Relaxed crystal structures

Pd2SeI2 (I41/amd), relaxed in HSE06:
{"group": "I4_1/amd", "origin": 2, "cell": {"a": 7.542, "c": 12.319}, "sites": [["Pd", "8c", 0, 0, 0], ["Se", "4a", 0, 0.75, 0.125], ["I", "8e", 0, 0.25, 0.1469]]}

PdF2 (Pa-3), relaxed in HSE06:
{"group": "Pa-3", "cell": {"a": 5.356}, "sites": [["Pd", "4a", 0, 0, 0], ["F", "8c", 0.3424, 0.3424, 0.3424]]}

PdS (P42/m), relaxed in HSE06:
{"group": "P4_2/m", "cell": {"a": 6.452, "c": 6.618}, "sites": [["Pd", "2e", 0, 0, 0.25], ["Pd", "2c", 0, 0.5, 0], ["Pd", "4j", 0.4666, 0.2559, 0], ["S", "8k", 0.1927, 0.3081, 0.228]]}

Pd2PBr (P-4m2), relaxed in HSE06:
{"group": "P-4m2", "cell": {"a": 3.361, "c": 7.133}, "sites": [["Pd", "2g", 0, 0.5, 0.2154], ["P", "1a", 0, 0, 0], ["Br", "1d", 0, 0, 0.5]]}

PdF2 (Pbcn), relaxed in HSE06:
{"group": "Pbcn", "cell": {"a": 4.868, "b": 6.133, "c": 5.617}, "sites": [["Pd", "4c", 0, 0.1418, 0.25], ["F", "8d", 0.2651, 0.3808, 0.4186]]}

PdCl2 (Pnnm), relaxed in HSE06:
{"group": "Pnnm", "cell": {"a": 4.683, "b": 12.088, "c": 3.372}, "sites": [["Pd", "2a", 0, 0, 0], ["Cl", "4g", 0.1404, 0.1182, 0.5]]}

PdF2 (P21/c), relaxed in HSE06:
{"group": "P2_1/c", "cell": {"a": 4.479, "b": 4.397, "c": 5.426, "beta": 114.71}, "sites": [["Pd", "2a", 0, 0, 0], ["F", "4e", 0.2055, 0.3206, 0.2747]]}

PdF2 (Pbca), relaxed in HSE06:
{"group": "Pbca", "cell": {"a": 4.457, "b": 5.395, "c": 7.919}, "sites": [["Pd", "4a", 0, 0, 0], ["F", "8c", 0.3234, 0.2002, 0.103]]}
